Relaxed structures from a DFT study of Ta(CH3OH)(CH3O)2(NH) adsorbed on N-terminated ε-TaN(10-11)

They can include metastable forms and reference structures, such as a clean host or a free molecule. Learned potentials proposed many of the starting structures, and made any amorphous part.

A slab (C3H11N49O3Ta49), relaxed in rev-vdW-DF2 with the first 56 atoms held:
115
Lattice="10.7408 0 0 0 10.4199 0 0 0 27.5" pbc="T T F"
N 3.712 1.023 6
N 9.083 3.628 6
N 3.712 6.233 6
N 9.083 8.838 6
Ta 5.541 0 6.553
Ta 0.17 2.605 6.553
Ta 5.541 5.21 6.553
Ta 0.17 7.815 6.553
Ta 2.224 0 6.961
N 7.594 0.559 6.961
Ta 7.594 2.605 6.961
N 2.224 3.164 6.961
Ta 2.224 5.21 6.961
N 7.594 5.769 6.961
Ta 7.594 7.815 6.961
N 2.224 8.374 6.961
Ta 9.648 0 7.369
Ta 4.277 2.605 7.369
Ta 9.648 5.21 7.369
Ta 4.277 7.815 7.369
N 0.735 1.023 7.922
N 6.106 3.628 7.922
N 0.735 6.233 7.922
N 6.106 8.838 7.922
N 5.292 1.023 8.447
N 10.662 3.628 8.447
N 5.292 6.233 8.447
N 10.662 8.838 8.447
Ta 7.12 0 9
Ta 1.75 2.605 9
Ta 7.12 5.21 9
Ta 1.75 7.815 9
Ta 3.803 0 9.408
N 9.174 0.559 9.408
Ta 9.174 2.605 9.408
N 3.803 3.164 9.408
Ta 3.803 5.21 9.408
N 9.174 5.769 9.408
Ta 9.174 7.815 9.408
N 3.803 8.374 9.408
Ta 0.486 0 9.816
Ta 5.857 2.605 9.816
Ta 0.486 5.21 9.816
Ta 5.857 7.815 9.816
N 2.315 1.023 10.369
N 7.685 3.628 10.369
N 2.315 6.233 10.369
N 7.685 8.838 10.369
N 6.872 1.023 10.894
N 1.501 3.628 10.894
N 6.872 6.233 10.894
N 1.501 8.838 10.894
Ta 8.7 0 11.447
Ta 3.33 2.605 11.447
Ta 8.7 5.21 11.447
Ta 3.33 7.815 11.447
N 0.006 0.551 11.85
N 5.378 3.168 11.847
Ta 0.029 7.79 11.85
Ta 0.007 2.595 11.856
Ta 5.391 5.204 11.856
N 0.019 5.751 11.863
N 5.386 8.367 11.861
Ta 5.396 10.408 11.859
Ta 7.432 2.598 12.288
Ta 2.076 5.219 12.275
Ta 7.447 7.823 12.261
Ta 2.058 10.411 12.263
N 3.892 1.012 12.785
N 9.255 3.623 12.816
N 3.906 6.23 12.809
N 9.291 8.831 12.786
N 8.438 6.229 13.303
N 3.052 8.822 13.328
N 8.424 0.996 13.354
N 3.016 3.603 13.372
Ta 4.886 2.598 13.879
Ta 10.357 5.201 13.939
Ta 4.97 7.833 13.941
Ta 10.345 10.414 13.928
Ta 1.455 2.557 14.245
Ta 6.909 5.27 14.228
N 1.63 0.542 14.336
N 1.644 5.798 14.333
Ta 1.517 7.813 14.279
N 7.029 8.396 14.328
Ta 6.897 10.403 14.296
N 6.936 3.215 14.353
Ta 3.72 0.014 14.588
Ta 9.107 7.842 14.592
Ta 9.06 2.571 14.706
Ta 3.71 5.242 14.656
N 0.027 3.566 15.152
N 5.435 6.216 15.162
N 0.014 8.775 15.172
N 5.374 1.007 15.289
N 4.542 3.582 15.798
Ta 6.352 2.492 16.309
H 3.762 3.086 16.262
O 8.425 2.763 16.7
H 5.945 5.213 16.783
O 6.478 4.555 17.316
H 8.436 5.329 17.333
H 9.24 1.091 17.653
C 9.165 2.184 17.781
H 10.174 2.624 17.778
H 5.215 10.116 17.77
O 6.122 1.546 17.946
C 7.565 5.227 17.998
H 7.214 6.216 18.322
C 5.686 0.344 18.532
H 8.657 2.403 18.733
H 7.826 4.623 18.875
H 6.542 10.226 18.973
H 4.956 0.56 19.328

A slab (C3H11N49O3Ta49), relaxed in rev-vdW-DF2 with the first 56 atoms held:
115
Lattice="10.7408 0 0 0 10.4199 0 0 0 27.5" pbc="T T F"
N 3.712 1.023 6
N 9.083 3.628 6
N 3.712 6.233 6
N 9.083 8.838 6
Ta 5.541 0 6.553
Ta 0.17 2.605 6.553
Ta 5.541 5.21 6.553
Ta 0.17 7.815 6.553
Ta 2.224 0 6.961
N 7.594 0.559 6.961
Ta 7.594 2.605 6.961
N 2.224 3.164 6.961
Ta 2.224 5.21 6.961
N 7.594 5.769 6.961
Ta 7.594 7.815 6.961
N 2.224 8.374 6.961
Ta 9.648 0 7.369
Ta 4.277 2.605 7.369
Ta 9.648 5.21 7.369
Ta 4.277 7.815 7.369
N 0.735 1.023 7.922
N 6.106 3.628 7.922
N 0.735 6.233 7.922
N 6.106 8.838 7.922
N 5.292 1.023 8.447
N 10.662 3.628 8.447
N 5.292 6.233 8.447
N 10.662 8.838 8.447
Ta 7.12 0 9
Ta 1.75 2.605 9
Ta 7.12 5.21 9
Ta 1.75 7.815 9
Ta 3.803 0 9.408
N 9.174 0.559 9.408
Ta 9.174 2.605 9.408
N 3.803 3.164 9.408
Ta 3.803 5.21 9.408
N 9.174 5.769 9.408
Ta 9.174 7.815 9.408
N 3.803 8.374 9.408
Ta 0.486 0 9.816
Ta 5.857 2.605 9.816
Ta 0.486 5.21 9.816
Ta 5.857 7.815 9.816
N 2.315 1.023 10.369
N 7.685 3.628 10.369
N 2.315 6.233 10.369
N 7.685 8.838 10.369
N 6.872 1.023 10.894
N 1.501 3.628 10.894
N 6.872 6.233 10.894
N 1.501 8.838 10.894
Ta 8.7 0 11.447
Ta 3.33 2.605 11.447
Ta 8.7 5.21 11.447
Ta 3.33 7.815 11.447
N 0.006 0.551 11.85
N 5.378 3.168 11.847
Ta 0.029 7.79 11.85
Ta 0.007 2.595 11.856
Ta 5.391 5.204 11.856
N 0.019 5.751 11.863
N 5.386 8.367 11.861
Ta 5.396 10.408 11.859
Ta 7.432 2.598 12.288
Ta 2.075 5.219 12.275
Ta 7.447 7.824 12.261
Ta 2.058 10.411 12.263
N 3.892 1.012 12.786
N 9.255 3.623 12.816
N 3.906 6.23 12.809
N 9.291 8.831 12.786
N 8.438 6.229 13.303
N 3.052 8.822 13.328
N 8.424 0.996 13.354
N 3.016 3.603 13.372
Ta 4.886 2.598 13.879
Ta 10.357 5.201 13.939
Ta 4.97 7.833 13.941
Ta 10.345 10.414 13.928
Ta 1.454 2.557 14.245
Ta 6.909 5.27 14.228
N 1.63 0.542 14.336
N 1.644 5.798 14.333
Ta 1.517 7.813 14.279
N 7.029 8.396 14.328
Ta 6.897 10.403 14.297
N 6.936 3.215 14.353
Ta 3.72 0.015 14.588
Ta 9.107 7.842 14.592
Ta 9.059 2.571 14.706
Ta 3.71 5.242 14.656
N 0.027 3.566 15.152
N 5.435 6.216 15.162
N 0.014 8.775 15.172
N 5.374 1.007 15.29
N 4.541 3.582 15.798
Ta 6.35 2.494 16.309
H 3.762 3.087 16.262
O 8.423 2.763 16.7
H 5.946 5.216 16.78
O 6.479 4.558 17.313
H 8.438 5.328 17.333
H 9.235 1.091 17.657
C 9.161 2.185 17.783
H 10.17 2.624 17.78
H 5.192 10.13 17.785
O 6.11 1.556 17.95
C 7.565 5.231 17.995
H 7.216 6.222 18.315
C 5.652 0.367 18.545
H 8.653 2.406 18.734
H 7.822 4.629 18.875
H 6.493 10.25 19.015
H 4.906 0.603 19.321

A slab (C3H11N49O3Ta49), relaxed in rev-vdW-DF2 with the first 56 atoms held:
115
Lattice="10.7408 0 0 0 10.4199 0 0 0 27.5" pbc="T T F"
N 3.712 1.023 6
N 9.083 3.628 6
N 3.712 6.233 6
N 9.083 8.838 6
Ta 5.541 0 6.553
Ta 0.17 2.605 6.553
Ta 5.541 5.21 6.553
Ta 0.17 7.815 6.553
Ta 2.224 0 6.961
N 7.594 0.559 6.961
Ta 7.594 2.605 6.961
N 2.224 3.164 6.961
Ta 2.224 5.21 6.961
N 7.594 5.769 6.961
Ta 7.594 7.815 6.961
N 2.224 8.374 6.961
Ta 9.648 0 7.369
Ta 4.277 2.605 7.369
Ta 9.648 5.21 7.369
Ta 4.277 7.815 7.369
N 0.735 1.023 7.922
N 6.106 3.628 7.922
N 0.735 6.233 7.922
N 6.106 8.838 7.922
N 5.292 1.023 8.447
N 10.662 3.628 8.447
N 5.292 6.233 8.447
N 10.662 8.838 8.447
Ta 7.12 0 9
Ta 1.75 2.605 9
Ta 7.12 5.21 9
Ta 1.75 7.815 9
Ta 3.803 0 9.408
N 9.174 0.559 9.408
Ta 9.174 2.605 9.408
N 3.803 3.164 9.408
Ta 3.803 5.21 9.408
N 9.174 5.769 9.408
Ta 9.174 7.815 9.408
N 3.803 8.374 9.408
Ta 0.486 0 9.816
Ta 5.857 2.605 9.816
Ta 0.486 5.21 9.816
Ta 5.857 7.815 9.816
N 2.315 1.023 10.369
N 7.685 3.628 10.369
N 2.315 6.233 10.369
N 7.685 8.838 10.369
N 6.872 1.023 10.894
N 1.501 3.628 10.894
N 6.872 6.233 10.894
N 1.501 8.838 10.894
Ta 8.7 0 11.447
Ta 3.33 2.605 11.447
Ta 8.7 5.21 11.447
Ta 3.33 7.815 11.447
N 0.007 0.551 11.849
N 5.378 3.169 11.846
Ta 0.007 2.595 11.857
Ta 5.387 5.206 11.852
N 0.019 5.749 11.864
Ta 0.029 7.79 11.85
N 5.387 8.366 11.86
Ta 5.397 10.407 11.861
Ta 7.431 2.596 12.284
Ta 2.076 5.217 12.273
Ta 7.449 7.823 12.262
Ta 2.06 10.411 12.265
N 3.892 1.01 12.785
N 9.254 3.621 12.821
N 3.906 6.232 12.806
N 9.293 8.832 12.787
N 8.439 6.228 13.305
N 3.056 8.824 13.334
N 8.424 0.995 13.357
N 3.012 3.6 13.368
Ta 4.889 2.595 13.876
Ta 10.357 5.201 13.94
Ta 4.975 7.828 13.942
Ta 10.348 10.412 13.926
Ta 1.451 2.558 14.246
Ta 6.904 5.262 14.226
N 1.632 0.544 14.338
N 6.918 3.222 14.323
N 1.643 5.798 14.33
Ta 1.518 7.814 14.277
N 7.033 8.396 14.33
Ta 6.897 10.403 14.295
Ta 3.73 0.019 14.592
Ta 9.109 7.842 14.596
Ta 9.043 2.576 14.716
Ta 3.709 5.245 14.652
N 0.02 3.564 15.153
N 5.436 6.204 15.165
N 0.015 8.775 15.171
N 5.396 1.013 15.304
N 4.532 3.586 15.788
H 3.751 3.062 16.221
Ta 6.341 2.541 16.317
O 8.406 2.778 16.683
H 6.107 5.228 16.875
O 6.414 4.55 17.542
H 9.091 4.538 17.579
H 10.101 3.075 17.815
C 9.071 3.453 17.763
H 5.074 10.251 17.787
O 6.008 1.668 17.989
H 4.52 4.482 18.453
C 5.515 0.483 18.564
H 8.537 3.237 18.699
C 5.573 4.675 18.71
H 5.679 5.688 19.123
H 6.332 10.355 19.061
H 4.743 0.722 19.314
H 5.917 3.931 19.436

A slab (C3H11N49O3Ta49), relaxed in rev-vdW-DF2 with the first 56 atoms held:
115
Lattice="10.7408 0 0 0 10.4199 0 0 0 27.5" pbc="T T F"
N 3.712 1.023 6
N 9.083 3.628 6
N 3.712 6.233 6
N 9.083 8.838 6
Ta 5.541 0 6.553
Ta 0.17 2.605 6.553
Ta 5.541 5.21 6.553
Ta 0.17 7.815 6.553
Ta 2.224 0 6.961
N 7.594 0.559 6.961
Ta 7.594 2.605 6.961
N 2.224 3.164 6.961
Ta 2.224 5.21 6.961
N 7.594 5.769 6.961
Ta 7.594 7.815 6.961
N 2.224 8.374 6.961
Ta 9.648 0 7.369
Ta 4.277 2.605 7.369
Ta 9.648 5.21 7.369
Ta 4.277 7.815 7.369
N 0.735 1.023 7.922
N 6.106 3.628 7.922
N 0.735 6.233 7.922
N 6.106 8.838 7.922
N 5.292 1.023 8.447
N 10.662 3.628 8.447
N 5.292 6.233 8.447
N 10.662 8.838 8.447
Ta 7.12 0 9
Ta 1.75 2.605 9
Ta 7.12 5.21 9
Ta 1.75 7.815 9
Ta 3.803 0 9.408
N 9.174 0.559 9.408
Ta 9.174 2.605 9.408
N 3.803 3.164 9.408
Ta 3.803 5.21 9.408
N 9.174 5.769 9.408
Ta 9.174 7.815 9.408
N 3.803 8.374 9.408
Ta 0.486 0 9.816
Ta 5.857 2.605 9.816
Ta 0.486 5.21 9.816
Ta 5.857 7.815 9.816
N 2.315 1.023 10.369
N 7.685 3.628 10.369
N 2.315 6.233 10.369
N 7.685 8.838 10.369
N 6.872 1.023 10.894
N 1.501 3.628 10.894
N 6.872 6.233 10.894
N 1.501 8.838 10.894
Ta 8.7 0 11.447
Ta 3.33 2.605 11.447
Ta 8.7 5.21 11.447
Ta 3.33 7.815 11.447
N 0.022 5.782 11.809
Ta 5.386 10.414 11.847
N 0.011 0.549 11.87
Ta 0.023 2.59 11.859
N 5.381 3.167 11.856
Ta 5.39 5.207 11.854
Ta 0.01 7.817 11.862
N 5.386 8.372 11.863
Ta 2.063 0.001 12.267
Ta 7.437 2.604 12.269
Ta 2.079 5.198 12.267
Ta 7.444 7.828 12.277
N 3.898 1.024 12.79
N 9.274 3.615 12.8
N 3.911 6.237 12.799
N 9.257 8.844 12.824
N 3.029 3.586 13.349
N 8.436 6.199 13.307
N 3.044 8.825 13.33
N 8.419 1.007 13.363
Ta 10.355 5.214 13.829
Ta 4.956 2.636 13.926
Ta 4.982 7.84 13.951
Ta 10.34 10.4 13.951
Ta 6.846 0.015 14.26
N 1.615 0.597 14.321
Ta 1.461 2.612 14.297
N 6.974 3.203 14.296
N 1.649 5.798 14.341
Ta 1.498 7.819 14.253
N 6.978 8.441 14.291
Ta 6.94 5.224 14.379
Ta 3.717 0.042 14.595
Ta 3.773 5.23 14.599
Ta 9.015 2.645 14.662
Ta 9.069 7.675 14.672
N 5.357 0.994 15.168
N 5.356 6.209 15.196
N 10.735 8.734 15.17
N 10.739 3.689 15.264
N 8.089 6.345 16.055
H 1.307 5.539 16.177
Ta 9.526 4.966 16.544
O 8.631 3.142 16.717
H 7.412 6.711 16.74
H 6.561 3.055 17.02
O 0.801 5.534 17.053
C 7.498 2.781 17.53
H 0.967 7.593 17.45
H 7.52 1.692 17.672
C 1.222 6.626 17.911
H 2.307 6.548 18.06
O 9.191 5.473 18.401
H 7.581 3.297 18.497
H 0.69 6.498 18.859
H 7.244 5.94 18.987
H 8.409 7.299 19.009
C 8.295 6.215 19.194
H 8.495 6.023 20.261

A slab (C3H11N49O3Ta49), relaxed in rev-vdW-DF2 with the first 56 atoms held:
115
Lattice="10.7408 0 0 0 10.4199 0 0 0 27.5" pbc="T T F"
N 3.712 1.023 6
N 9.083 3.628 6
N 3.712 6.233 6
N 9.083 8.838 6
Ta 5.541 0 6.553
Ta 0.17 2.605 6.553
Ta 5.541 5.21 6.553
Ta 0.17 7.815 6.553
Ta 2.224 0 6.961
N 7.594 0.559 6.961
Ta 7.594 2.605 6.961
N 2.224 3.164 6.961
Ta 2.224 5.21 6.961
N 7.594 5.769 6.961
Ta 7.594 7.815 6.961
N 2.224 8.374 6.961
Ta 9.648 0 7.369
Ta 4.277 2.605 7.369
Ta 9.648 5.21 7.369
Ta 4.277 7.815 7.369
N 0.735 1.023 7.922
N 6.106 3.628 7.922
N 0.735 6.233 7.922
N 6.106 8.838 7.922
N 5.292 1.023 8.447
N 10.662 3.628 8.447
N 5.292 6.233 8.447
N 10.662 8.838 8.447
Ta 7.12 0 9
Ta 1.75 2.605 9
Ta 7.12 5.21 9
Ta 1.75 7.815 9
Ta 3.803 0 9.408
N 9.174 0.559 9.408
Ta 9.174 2.605 9.408
N 3.803 3.164 9.408
Ta 3.803 5.21 9.408
N 9.174 5.769 9.408
Ta 9.174 7.815 9.408
N 3.803 8.374 9.408
Ta 0.486 0 9.816
Ta 5.857 2.605 9.816
Ta 0.486 5.21 9.816
Ta 5.857 7.815 9.816
N 2.315 1.023 10.369
N 7.685 3.628 10.369
N 2.315 6.233 10.369
N 7.685 8.838 10.369
N 6.872 1.023 10.894
N 1.501 3.628 10.894
N 6.872 6.233 10.894
N 1.501 8.838 10.894
Ta 8.7 0 11.447
Ta 3.33 2.605 11.447
Ta 8.7 5.21 11.447
Ta 3.33 7.815 11.447
N 0.007 0.551 11.849
N 5.378 3.169 11.846
Ta 0.007 2.595 11.857
Ta 5.387 5.206 11.852
N 0.019 5.749 11.864
Ta 0.029 7.79 11.85
N 5.387 8.366 11.861
Ta 5.397 10.407 11.861
Ta 7.431 2.596 12.284
Ta 2.076 5.217 12.273
Ta 7.449 7.823 12.262
Ta 2.06 10.411 12.265
N 3.892 1.011 12.785
N 9.254 3.621 12.821
N 3.906 6.232 12.806
N 9.293 8.832 12.787
N 8.439 6.229 13.304
N 3.056 8.824 13.334
N 8.424 0.995 13.357
N 3.012 3.6 13.369
Ta 4.889 2.595 13.876
Ta 10.357 5.201 13.94
Ta 4.976 7.828 13.942
Ta 10.349 10.412 13.926
Ta 1.451 2.558 14.247
Ta 6.905 5.263 14.225
N 1.632 0.544 14.338
N 6.918 3.223 14.324
N 1.643 5.798 14.33
Ta 1.518 7.813 14.277
N 7.033 8.396 14.33
Ta 6.897 10.403 14.295
Ta 3.73 0.018 14.592
Ta 9.11 7.842 14.596
Ta 9.043 2.576 14.716
Ta 3.709 5.245 14.652
N 0.019 3.563 15.153
N 5.437 6.204 15.165
N 0.015 8.775 15.171
N 5.396 1.013 15.305
N 4.532 3.586 15.788
H 3.752 3.064 16.224
Ta 6.341 2.54 16.317
O 8.406 2.774 16.684
H 6.104 5.232 16.87
O 6.416 4.555 17.536
H 9.098 4.527 17.584
H 10.1 3.058 17.821
C 9.072 3.442 17.766
H 5.05 10.266 17.794
O 6.003 1.674 17.991
H 4.529 4.49 18.462
C 5.483 0.502 18.571
H 8.534 3.228 18.7
C 5.584 4.683 18.711
H 5.694 5.696 19.121
H 6.283 10.371 19.092
H 4.699 0.761 19.302
H 5.933 3.94 19.436
